Relaxed structures from a DFT study of a vacancy of O at the 180° domain wall on (010) in polar orthorhombic (Pca21) HfO2

They can include metastable forms and reference structures, such as a clean host or a free molecule. Learned potentials proposed many of the starting structures, and made any amorphous part.

The defect with the wall at one place (Hf72O143, charge +1, net moment 1 μB), relaxed in r2SCAN+rVV10:
215
Lattice="5.0433 5.2312 0 -5.0433 5.2312 0 -0.0006 0.0002 45.3435" pbc="T T T"
O -1.305 1.548 0.008
O 1.219 3.771 0.012
O -1.304 4.081 -0.003
O 3.739 4.081 -0.003
O -3.823 6.304 0.001
O 1.22 6.304 0.001
O -1.304 6.779 0.008
O 1.219 9.002 0.012
Hf 0.036 2.522 1.22
Hf -2.492 5.318 1.217
Hf 2.551 5.318 1.217
Hf 0.036 7.753 1.22
O 1.756 1.881 2.242
O -0.763 5.947 2.239
O 4.28 5.947 2.239
O 1.756 7.112 2.242
O -0.836 3.362 2.837
O -3.356 4.465 2.837
O 1.687 4.465 2.837
O -0.836 8.594 2.837
Hf -2.568 2.758 3.885
Hf 2.475 2.758 3.885
Hf -0.047 5.069 3.882
Hf -0.047 10.3 3.882
O -1.299 1.399 4.876
O -3.82 6.424 4.877
O 1.224 6.424 4.877
O -1.299 6.63 4.877
O 1.231 3.816 5.254
O -1.29 4.007 5.254
O 3.753 4.007 5.254
O 1.231 9.047 5.254
Hf -0.034 2.438 6.225
Hf -2.557 5.381 6.226
Hf 2.487 5.381 6.226
Hf -0.035 7.669 6.225
O 1.787 1.907 7.222
O -0.734 5.909 7.221
O 4.309 5.909 7.221
O 1.786 7.138 7.221
O -0.734 3.288 7.938
O -3.254 4.526 7.938
O 1.789 4.526 7.938
O -0.733 8.519 7.938
Hf -2.561 2.768 8.905
Hf 2.483 2.768 8.906
Hf -0.04 5.044 8.904
Hf -0.04 10.275 8.904
O -1.307 1.369 9.888
O -3.827 6.439 9.888
O 1.216 6.439 9.888
O -1.307 6.601 9.889
O 1.229 3.82 10.294
O -1.293 3.987 10.293
O 3.751 3.987 10.294
O 1.229 9.052 10.294
Hf -0.041 2.426 11.233
Hf -2.562 5.379 11.235
Hf 2.48 5.379 11.236
Hf -0.04 7.657 11.235
O 1.784 1.898 12.242
O -0.735 5.902 12.241
O 4.31 5.901 12.24
O 1.789 7.133 12.238
O -0.719 3.275 12.963
O -3.24 4.524 12.965
O 1.802 4.524 12.964
O -0.718 8.508 12.964
Hf -2.551 2.762 13.917
Hf 2.49 2.761 13.914
Hf -0.032 5.035 13.916
Hf -0.027 10.269 13.914
O -1.301 1.365 14.913
O -3.82 6.428 14.924
O 1.219 6.431 14.907
O -1.306 6.597 14.913
O 1.242 3.803 15.315
O -1.282 3.987 15.311
O 3.764 3.986 15.309
O 1.242 9.041 15.319
Hf 2.49 5.366 16.242
Hf -0.04 7.657 16.242
Hf -0.036 2.418 16.254
Hf -2.557 5.366 16.255
O 1.75 1.861 17.321
O -0.751 5.918 17.271
O 4.29 5.906 17.283
O 1.756 7.103 17.269
O -0.729 3.286 17.957
O -3.23 4.521 17.993
O 1.814 4.502 17.962
O -0.708 8.521 17.976
Hf -2.541 2.724 18.908
Hf 2.541 2.746 18.939
Hf 0.014 5.04 18.902
Hf 0.005 10.28 18.943
O -1.281 1.399 19.944
O 1.245 6.366 19.98
O -1.272 6.603 19.969
O -3.806 6.375 20.126
O 1.27 3.734 20.296
O -1.242 4.01 20.287
O 3.791 4.031 20.312
O 1.267 8.948 20.301
Hf -0.081 2.475 21.274
Hf -2.514 5.254 21.277
Hf 2.491 5.333 21.307
Hf -0.051 7.678 21.316
O 4.186 6.034 22.377
O 1.598 6.988 22.431
O -1.035 6.081 22.488
O -0.872 3.384 22.877
O 1.657 4.345 22.862
O -3.384 4.523 22.893
O -0.834 8.601 22.917
Hf -2.522 2.691 23.993
Hf 2.569 2.675 24.032
Hf 0.036 5.133 23.962
Hf -0.01 10.371 23.977
O -3.747 6.364 25.038
O 1.262 6.349 25.132
O -1.26 1.496 25.167
O 1.176 3.661 25.187
O -1.345 4.195 25.151
O 3.655 4.168 25.161
O 1.171 8.909 25.173
O -1.27 6.733 25.256
Hf -0.179 2.751 26.448
Hf -2.647 5.186 26.408
Hf 2.365 5.156 26.441
Hf -0.142 7.987 26.465
O -1.875 3.407 27.419
O 3.198 3.408 27.45
O 0.649 4.536 27.422
O -4.385 4.56 27.395
O 0.791 1.872 27.969
O -1.751 6.048 28
O 3.306 6.069 27.975
O 0.786 7.098 27.995
Hf -0.045 0.186 29.082
Hf -0.049 5.418 29.099
Hf -2.565 7.725 29.098
Hf 2.481 7.73 29.098
O 1.186 3.845 30.047
O -1.334 4.066 30.05
O 1.185 9.079 30.039
O 3.712 4.072 30.052
O -1.307 1.437 30.416
O -3.833 6.474 30.413
O 1.215 6.479 30.422
O -1.308 6.668 30.427
Hf -0.062 2.812 31.439
Hf -2.586 5.098 31.439
Hf 2.46 5.096 31.438
Hf -0.06 8.047 31.439
O -1.888 3.332 32.391
O 3.158 3.333 32.394
O -4.405 4.574 32.393
O 0.636 4.573 32.393
O 0.659 1.944 33.104
O -1.865 5.957 33.106
O 3.182 5.96 33.104
O 0.656 7.177 33.106
Hf -0.044 0.195 34.118
Hf -0.045 5.426 34.117
Hf -2.565 7.706 34.117
Hf 2.477 7.707 34.116
O 1.206 3.863 35.059
O -1.315 4.034 35.059
O 3.728 4.035 35.06
O 1.206 9.095 35.059
O -1.301 1.415 35.462
O -3.823 6.482 35.463
O 1.221 6.482 35.462
O -1.301 6.646 35.463
Hf -0.047 2.809 36.449
Hf -2.568 5.085 36.447
Hf 2.474 5.085 36.447
Hf -0.046 8.04 36.449
O -1.875 3.327 37.415
O 3.169 3.327 37.415
O -4.395 4.564 37.415
O 0.648 4.564 37.415
O 0.649 1.943 38.131
O -1.871 5.946 38.13
O 3.172 5.946 38.13
O 0.65 7.174 38.131
Hf -0.051 0.183 39.128
Hf -0.051 5.415 39.128
Hf -2.572 7.703 39.126
Hf 2.471 7.703 39.126
O 1.205 3.845 40.099
O -1.316 4.037 40.099
O 3.727 4.037 40.099
O 1.205 9.076 40.099
O -1.309 1.428 40.476
O -3.83 6.454 40.476
O 1.213 6.454 40.476
O -1.309 6.66 40.476
Hf -0.038 2.784 41.471
Hf -2.56 5.094 41.468
Hf 2.483 5.095 41.468
Hf -0.038 8.015 41.471
O -1.773 3.387 42.516
O -4.293 4.49 42.515
O 0.75 4.49 42.515
O -1.773 8.618 42.516
O 0.678 1.906 43.114
O -1.841 5.972 43.111
O 3.202 5.972 43.111
O 0.678 7.137 43.114
Hf 2.407 2.535 44.136
Hf -0.121 5.33 44.133
Hf 4.922 5.33 44.133
Hf 2.407 7.766 44.136

The defect with the wall at one place (Hf72O143, charge +1, net moment 1 μB), relaxed in r2SCAN+rVV10:
215
Lattice="5.0433 5.2312 0 -5.0433 5.2312 0 -0.0006 0.0002 45.3435" pbc="T T T"
O -1.308 1.544 0.006
O 1.212 3.767 0.006
O -1.31 4.078 0.003
O 3.733 4.078 0.003
O -3.829 6.3 0.004
O 1.214 6.3 0.004
O -1.308 6.776 0.006
O 1.212 8.998 0.006
Hf 0.028 2.523 1.22
Hf -2.495 5.319 1.219
Hf 2.549 5.319 1.219
Hf 0.028 7.754 1.22
O 1.752 1.887 2.241
O -0.769 5.953 2.24
O 4.274 5.953 2.24
O 1.752 7.118 2.241
O -0.841 3.369 2.837
O -3.362 4.471 2.837
O 1.681 4.471 2.838
O -0.841 8.6 2.837
Hf -2.574 2.764 3.885
Hf 2.47 2.764 3.885
Hf -0.052 5.075 3.884
Hf -0.052 10.306 3.884
O -1.303 1.407 4.877
O -3.824 6.432 4.877
O 1.219 6.432 4.877
O -1.303 6.638 4.877
O 1.226 3.824 5.254
O -1.296 4.015 5.254
O 3.748 4.015 5.254
O 1.226 9.055 5.254
Hf -0.039 2.447 6.226
Hf -2.561 5.391 6.227
Hf 2.482 5.391 6.226
Hf -0.04 7.678 6.226
O 1.783 1.918 7.221
O -0.739 5.919 7.222
O 4.304 5.919 7.221
O 1.782 7.149 7.221
O -0.737 3.299 7.939
O -3.259 4.537 7.939
O 1.785 4.537 7.939
O -0.737 8.53 7.939
Hf -2.566 2.78 8.905
Hf 2.478 2.78 8.906
Hf -0.044 5.056 8.905
Hf -0.044 10.287 8.905
O -1.311 1.383 9.888
O -3.832 6.452 9.888
O 1.211 6.452 9.888
O -1.311 6.614 9.889
O 1.224 3.834 10.294
O -1.297 4.001 10.294
O 3.746 4.001 10.294
O 1.224 9.066 10.294
Hf -0.046 2.44 11.234
Hf -2.567 5.394 11.235
Hf 2.476 5.394 11.236
Hf -0.045 7.672 11.236
O 1.781 1.915 12.241
O -0.738 5.917 12.241
O 4.306 5.916 12.239
O 1.786 7.15 12.237
O -0.723 3.291 12.965
O -3.244 4.542 12.967
O 1.797 4.542 12.965
O -0.722 8.524 12.965
Hf -2.558 2.78 13.917
Hf 2.484 2.78 13.915
Hf -0.038 5.052 13.918
Hf -0.034 10.287 13.915
O -1.307 1.381 14.911
O -3.826 6.451 14.92
O 1.213 6.452 14.904
O -1.312 6.614 14.91
O 1.236 3.826 15.319
O -1.289 4.002 15.315
O 3.756 4.002 15.311
O 1.235 9.064 15.319
Hf 2.485 5.388 16.242
Hf -0.045 7.676 16.241
Hf -0.041 2.436 16.254
Hf -2.561 5.391 16.251
O 1.762 1.894 17.308
O -0.737 5.927 17.257
O 4.301 5.917 17.27
O 1.77 7.137 17.253
O -0.726 3.297 17.971
O -3.231 4.549 17.995
O 1.809 4.533 17.976
O -0.711 8.536 17.982
Hf -2.562 2.757 18.909
Hf 2.515 2.78 18.947
Hf -0.007 5.058 18.907
Hf -0.01 10.291 18.944
O -1.296 1.394 19.911
O 1.233 6.417 19.94
O -1.287 6.61 19.927
O -3.807 6.437 20.088
O 1.25 3.793 20.334
O -1.271 3.998 20.302
O 3.776 4.02 20.323
O 1.254 9.021 20.312
Hf -0.097 2.47 21.25
Hf -2.504 5.312 21.257
Hf 2.496 5.383 21.288
Hf -0.033 7.673 21.291
O -0.795 5.957 22.312
O 4.316 5.961 22.281
O 1.776 7.127 22.3
O 1.758 4.437 22.936
O -0.755 3.332 22.957
O -3.265 4.587 22.96
O -0.749 8.565 22.968
Hf -2.548 2.783 23.986
Hf -0.025 5.075 23.989
Hf -0.022 10.327 23.971
Hf 2.535 2.817 24.057
O 1.262 6.435 24.947
O -3.772 6.481 24.893
O -1.269 1.428 24.952
O -1.252 6.656 24.973
O 1.235 3.841 25.34
O -1.291 4.046 25.314
O 3.74 4.038 25.312
O 1.224 9.069 25.311
Hf -0.04 2.482 26.343
Hf -2.556 5.397 26.339
Hf 2.486 5.399 26.356
Hf -0.019 7.705 26.355
O 1.713 1.884 27.336
O 4.245 5.984 27.346
O -0.813 5.985 27.365
O 1.716 7.112 27.359
O -0.781 3.351 27.96
O -3.301 4.514 27.953
O 1.745 4.518 27.972
O -0.784 8.585 27.955
Hf -2.504 2.719 29.021
Hf 2.533 2.712 29.011
Hf 0.013 5.151 29.02
Hf 0.014 10.379 29.013
O -1.27 1.479 30.169
O 1.174 3.683 30.203
O -1.348 4.176 30.203
O 3.696 4.172 30.199
O -3.791 6.381 30.164
O 1.25 6.385 30.178
O -1.272 6.712 30.172
O 1.173 8.92 30.199
Hf 2.377 5.144 31.448
Hf -2.67 5.15 31.449
Hf -0.145 7.943 31.447
Hf -0.146 2.713 31.45
O -1.857 3.359 32.444
O 3.189 3.358 32.445
O 0.667 4.499 32.446
O 0.666 9.732 32.444
O 0.782 1.836 33.004
O -1.742 6.019 33.008
O 3.302 6.021 33.005
O 0.777 7.07 33.009
Hf -0.046 0.155 34.106
Hf -0.046 5.387 34.106
Hf -2.566 7.701 34.106
Hf 2.475 7.702 34.105
O 1.19 3.815 35.072
O -1.332 4.04 35.072
O 3.711 4.04 35.072
O 1.189 9.047 35.072
O -1.315 1.411 35.439
O -3.837 6.445 35.439
O 1.207 6.445 35.441
O -1.315 6.642 35.441
Hf -0.063 2.783 36.452
Hf -2.585 5.072 36.451
Hf 2.459 5.072 36.452
Hf -0.062 8.014 36.452
O -1.878 3.314 37.421
O 3.166 3.314 37.422
O 0.644 4.54 37.422
O 0.644 9.771 37.422
O 0.655 1.918 38.123
O -1.867 5.935 38.123
O 3.177 5.936 38.123
O 0.654 7.149 38.123
Hf -0.057 0.165 39.128
Hf -0.057 5.396 39.128
Hf -2.578 7.688 39.127
Hf 2.465 7.688 39.127
O 1.197 3.827 40.101
O -1.324 4.024 40.101
O 3.719 4.024 40.101
O 1.197 9.059 40.101
O -1.316 1.415 40.474
O -3.837 6.437 40.475
O 1.206 6.437 40.474
O -1.315 6.646 40.475
Hf -0.045 2.769 41.471
Hf -2.567 5.082 41.471
Hf 2.476 5.082 41.471
Hf -0.045 8 41.471
O -1.777 3.374 42.517
O -4.298 4.476 42.517
O 0.745 4.476 42.517
O -1.777 8.606 42.517
O 0.675 1.891 43.112
O -1.846 5.959 43.112
O 3.197 5.959 43.112
O 0.675 7.122 43.112
Hf 2.399 2.526 44.136
Hf -0.124 5.321 44.136
Hf 4.919 5.321 44.136
Hf 2.399 7.758 44.136
